Relaxed point defects in Mg3CdSe4 (P-43m)

Each is one defect in a periodic cell, named by the atoms that it adds and removes. Nearby atoms may have rearranged, and its site needn't be the most stable one. Unless it was free, the lattice is the bulk crystal's, which may come from another functional.

One interstitial Ag atom (AgCd8Mg24Se32), relaxed in r2SCAN+rVV10 with the lattice free:
65
Lattice="11.9942 0 0 0 11.9942 0 11.9942 11.9942 11.9942" pbc="T T T"
Se 7.524 1.528 1.517
Se 13.447 1.468 1.456
Se 4.518 4.534 1.456
Se 10.441 4.473 1.517
Se 13.507 7.539 1.517
Se 7.535 7.55 1.541
Se 10.43 10.446 1.541
Se 4.458 10.456 1.517
Mg 6.045 3.001 2.989
Mg 11.92 3.001 2.989
Ag 14.98 3.001 2.989
Mg 8.983 5.993 2.989
Mg 14.98 6.061 2.989
Mg 5.977 8.998 2.989
Mg 11.988 8.998 2.989
Mg 14.98 11.935 2.989
Mg 8.983 12.003 2.989
Se 10.43 7.55 4.438
Se 7.535 10.446 4.438
Se 7.524 4.473 4.462
Se 13.447 4.534 4.522
Se 16.452 7.539 4.462
Se 13.507 10.456 4.462
Se 10.441 13.522 4.462
Se 16.513 13.462 4.522
Cd 17.989 6.01 5.998
Mg 8.983 8.998 5.992
Mg 14.98 8.998 5.981
Cd 11.971 11.986 5.998
Mg 8.983 14.995 5.981
Mg 14.98 14.995 6.049
Cd 11.879 6.102 6.09
Cd 18.081 11.894 6.09
Se 19.519 7.54 7.528
Se 13.531 7.55 7.538
Se 16.428 10.446 7.538
Se 10.441 10.456 7.528
Se 13.507 13.522 7.528
Se 19.529 13.546 7.538
Se 10.43 16.444 7.538
Se 16.452 16.468 7.528
Mg 11.977 8.998 8.986
Mg 17.983 8.998 8.986
Mg 14.98 12.003 8.986
Mg 20.977 11.992 8.986
Mg 11.988 14.995 8.986
Mg 17.972 14.995 8.986
Mg 14.98 17.987 8.986
Mg 20.977 17.998 8.986
Se 13.531 10.446 10.434
Se 19.519 10.456 10.444
Se 16.452 13.522 10.445
Se 22.425 13.546 10.434
Se 19.529 16.444 10.434
Se 13.507 16.468 10.445
Se 16.428 19.544 10.434
Se 22.435 19.534 10.444
Cd 23.873 11.894 11.882
Mg 14.98 14.995 11.924
Cd 18.081 18.096 11.882
Cd 17.989 11.986 11.974
Mg 20.977 14.995 11.991
Cd 23.965 18.004 11.974
Mg 14.98 20.992 11.991
Mg 20.977 20.992 11.981

One interstitial Zn atom (Cd8Mg24Se32Zn), relaxed in r2SCAN+rVV10 with the lattice free:
65
Lattice="11.9787 0.029 -0.029 0.029 11.9787 -0.029 11.9787 11.9787 11.9208" pbc="T T T"
Cd 11.998 5.985 -0.013
Mg 9.001 8.998 -0.028
Cd 5.987 11.995 -0.013
Se 1.552 1.549 1.36
Se 7.551 1.543 1.479
Se 4.478 4.475 1.497
Se 10.471 4.455 1.517
Se 1.545 7.549 1.479
Se 7.537 7.534 1.495
Se 4.457 10.468 1.517
Se 10.487 10.485 1.455
Mg 6.059 3.033 2.939
Mg 12.076 3.027 2.945
Mg 3.035 6.057 2.939
Mg 11.983 9.001 2.932
Mg 9.004 11.981 2.932
Mg 3.029 12.074 2.945
Mg 9.005 6.008 2.954
Mg 6.01 9.002 2.954
Se 7.551 4.493 4.429
Se 13.53 4.641 4.394
Se 4.496 7.549 4.429
Se 10.443 7.56 4.403
Se 7.563 10.44 4.403
Se 13.48 10.448 4.444
Se 4.643 13.528 4.394
Se 10.45 13.477 4.444
Zn 13.321 13.319 4.603
Mg 15.008 15.006 5.819
Mg 8.917 8.915 5.941
Mg 14.992 9.001 5.941
Mg 9.004 14.99 5.941
Cd 17.966 17.964 5.897
Cd 11.97 6.063 5.954
Cd 6.065 11.968 5.954
Cd 11.772 11.769 6.152
Se 16.469 10.485 7.437
Se 16.436 16.434 7.424
Se 10.487 16.466 7.437
Se 19.488 19.486 7.441
Se 13.521 7.56 7.482
Se 7.563 13.519 7.482
Se 13.48 13.477 7.474
Se 10.3 10.298 7.624
Mg 14.992 11.981 8.92
Mg 11.983 14.99 8.92
Mg 17.989 14.997 8.89
Mg 14.999 17.986 8.89
Mg 20.979 17.978 8.895
Mg 17.981 20.977 8.895
Mg 20.896 12.01 8.978
Mg 12.012 20.893 8.978
Se 16.474 13.521 10.344
Se 13.524 16.472 10.344
Se 13.521 10.44 10.361
Se 10.443 13.519 10.361
Se 19.515 16.456 10.359
Se 16.458 19.513 10.359
Se 22.433 19.486 10.386
Se 19.488 22.43 10.386
Mg 15.014 15.011 11.836
Cd 11.97 11.968 11.859
Mg 20.983 14.997 11.885
Cd 17.986 17.983 11.888
Mg 14.999 20.981 11.885

One interstitial H atom (Cd8HMg24Se32, net moment 1 μB), relaxed in r2SCAN+rVV10 with the lattice free:
65
Lattice="0.0076 11.9547 -0.0009 -0.0012 -0.0009 11.9237 11.9611 11.9614 11.9216" pbc="T T T"
Se 1.511 7.487 1.502
Mg 0.015 2.933 3.021
Mg 2.977 5.978 2.967
Mg 2.943 11.968 3.019
H 1.52 13.463 3.771
Se 1.511 4.475 4.431
Se 4.441 7.49 4.43
Se 1.507 10.372 4.433
Mg 2.954 2.954 5.913
Cd 5.953 5.953 5.96
Mg 2.979 8.937 5.961
Cd 5.981 11.927 5.963
Se 1.505 1.505 7.462
Se 4.417 4.417 7.465
Se 1.514 7.486 7.485
Se 7.485 7.485 7.479
Se 4.437 10.408 7.478
Se 7.494 13.468 7.484
Mg 2.976 5.955 8.93
Mg 5.961 8.946 8.937
Mg 2.972 11.942 8.924
Mg 8.948 11.932 8.931
Mg 5.963 14.93 8.929
Mg 8.954 17.915 8.937
Se 1.507 4.432 10.384
Se 4.431 7.487 10.393
Se 1.519 10.4 10.377
Se 7.485 10.41 10.395
Se 4.44 13.461 10.383
Se 10.408 13.473 10.376
Se 7.495 16.385 10.392
Se 10.418 19.439 10.394
Mg 3 3 11.891
Cd 5.962 5.962 11.914
Mg 8.94 8.939 11.913
Mg 2.978 8.956 11.921
Cd 5.949 11.93 11.924
Cd 11.891 11.891 11.87
Mg 8.964 14.932 11.92
Cd 11.937 17.904 11.924
Se 4.435 4.435 13.446
Se 10.399 10.4 13.442
Se 1.502 13.448 13.356
Se 7.494 13.464 13.425
Se 7.493 19.439 13.443
Se 4.409 10.43 13.461
Se 10.439 16.363 13.461
Mg 5.953 8.956 14.892
Mg 8.936 11.935 14.892
Mg 5.985 14.93 14.889
Mg 8.964 17.907 14.891
Mg 11.943 20.891 14.89
Se 10.408 19.445 16.349
Se 7.49 10.4 16.35
Se 4.481 13.465 16.353
Se 10.379 13.461 16.356
Se 7.497 16.394 16.353
Mg 8.947 8.947 17.882
Cd 11.941 11.941 17.852
Mg 8.944 14.933 17.884
Cd 11.934 17.935 17.886
Se 10.413 10.412 19.397
Se 10.415 16.391 19.401
Mg 11.949 14.925 20.847
Mg 11.939 20.901 20.854

One interstitial Ni atom (Cd8Mg24NiSe32), relaxed in r2SCAN+rVV10 with the lattice free:
65
Lattice="11.9127 0.0229 -0.0002 0.023 11.9127 -0.0001 11.9358 11.9357 12.0452" pbc="T T T"
Mg 8.942 2.978 0.011
Cd 11.918 5.971 0.011
Mg 2.981 8.94 0.011
Cd 5.973 11.915 0.011
Se 4.435 4.433 1.483
Se 10.393 4.45 1.531
Se 1.529 7.468 1.531
Se 7.488 7.485 1.483
Se 4.453 10.391 1.531
Se 10.411 10.408 1.545
Se 7.493 13.44 1.531
Se 13.448 13.445 1.545
Mg 5.923 2.98 2.986
Mg 2.983 5.921 2.986
Mg 8.94 5.997 2.986
Mg 6 8.938 2.986
Mg 11.935 8.947 3.012
Mg 8.949 11.932 3.012
Mg 14.91 11.921 3.012
Mg 11.924 14.907 3.012
Ni 5.962 5.959 3.86
Se 7.527 4.394 4.387
Se 4.396 7.525 4.387
Se 10.399 7.497 4.474
Se 7.5 10.397 4.474
Se 13.462 10.395 4.489
Se 10.397 13.459 4.489
Se 16.359 13.457 4.474
Se 13.459 16.356 4.474
Cd 11.918 5.971 6.004
Mg 8.934 8.932 6.015
Mg 14.908 8.949 6.043
Cd 5.973 11.915 6.004
Cd 11.929 11.927 6.011
Mg 8.951 14.905 6.043
Mg 14.925 14.922 6.015
Cd 17.897 17.895 6.301
Se 10.402 10.4 7.541
Se 13.456 13.454 7.541
Se 16.371 10.412 7.551
Se 19.4 13.465 7.551
Se 10.414 16.368 7.552
Se 13.467 19.398 7.551
Se 16.325 16.322 7.66
Se 19.47 19.467 7.66
Mg 11.929 8.957 9.018
Mg 8.96 11.926 9.018
Mg 14.899 11.928 9.018
Mg 11.93 14.896 9.018
Mg 17.895 14.881 9.076
Mg 14.883 17.893 9.076
Mg 20.911 17.897 9.075
Mg 17.899 20.909 9.076
Se 13.448 10.408 10.496
Se 19.42 10.448 10.508
Se 10.41 13.446 10.496
Se 16.351 13.429 10.508
Se 13.432 16.349 10.508
Se 19.433 16.359 10.5
Se 10.45 19.418 10.508
Se 16.361 19.431 10.5
Mg 14.89 14.888 12.029
Cd 17.897 17.895 12.001
Mg 20.904 20.902 12.028
Cd 23.865 23.863 12.041

One interstitial S atom (Cd8Mg24SSe32), relaxed in r2SCAN+rVV10 with the lattice free:
65
Lattice="-11.924 0.0181 0.0309 -0.0308 0.0181 11.924 11.8751 12.1028 11.9111" pbc="T T T"
Se -10.383 1.503 1.505
Mg -5.945 3.012 2.986
Mg 0.077 2.996 3
Se -7.439 1.503 4.449
Se -1.533 1.476 4.392
Se 0.633 4.278 5.326
Mg -8.965 3.014 5.913
Mg -2.934 3.018 5.927
Cd -5.949 6.038 5.959
Se -7.519 4.516 7.448
Se -10.356 1.494 7.523
Se -4.416 1.578 7.478
Se -1.605 4.53 7.565
Mg -2.984 0.03 8.943
Mg -5.976 3.043 8.911
Mg 0.032 3.018 8.893
Mg 2.976 6.031 8.914
Mg 5.959 9.067 8.931
Mg -3.037 6.081 8.997
Se -7.477 1.574 10.398
Se -1.519 1.578 10.375
Se -4.441 4.487 10.4
Se 1.522 4.505 10.378
Se -1.535 7.608 10.412
Se 4.425 7.591 10.372
Se 1.522 10.585 10.426
Cd -5.951 0.032 11.91
Mg -8.951 3.03 11.935
Mg -2.952 3.043 11.935
Cd 0 6.038 11.908
Cd -5.913 6.088 11.872
Mg -3.003 9.085 11.924
Mg 2.979 9.09 11.893
Se -4.438 1.574 13.436
Se -7.41 4.525 13.369
Se 1.486 7.649 13.413
Se -1.56 10.572 13.423
Se 4.437 10.555 13.415
Se -1.489 4.516 13.478
Se -4.444 7.609 13.458
Mg 3.145 6.222 14.707
Mg -2.986 6.049 14.907
Mg -0.016 9.142 14.885
Mg 5.959 9.09 14.873
Mg 2.977 12.097 14.876
Mg 8.895 12.073 14.852
S 2.212 4.203 15.641
Se -1.653 7.756 16.321
Se 7.426 10.585 16.331
Se -4.45 4.523 16.361
Se 4.439 7.649 16.366
Se 1.497 10.589 16.355
Mg 2.967 9.142 17.869
Mg 8.842 9.154 17.881
Cd -0.043 12.122 17.895
Cd 5.948 12.115 17.893
Cd -0.327 6.547 18.179
Se -4.484 7.626 19.418
Se -1.58 10.593 19.433
Se 4.43 10.572 19.412
Se 1.531 7.756 19.505
Mg -0.06 9.173 20.935
Mg 2.969 12.092 20.882
Se 7.442 10.574 22.303
Cd -0.071 12.133 23.829
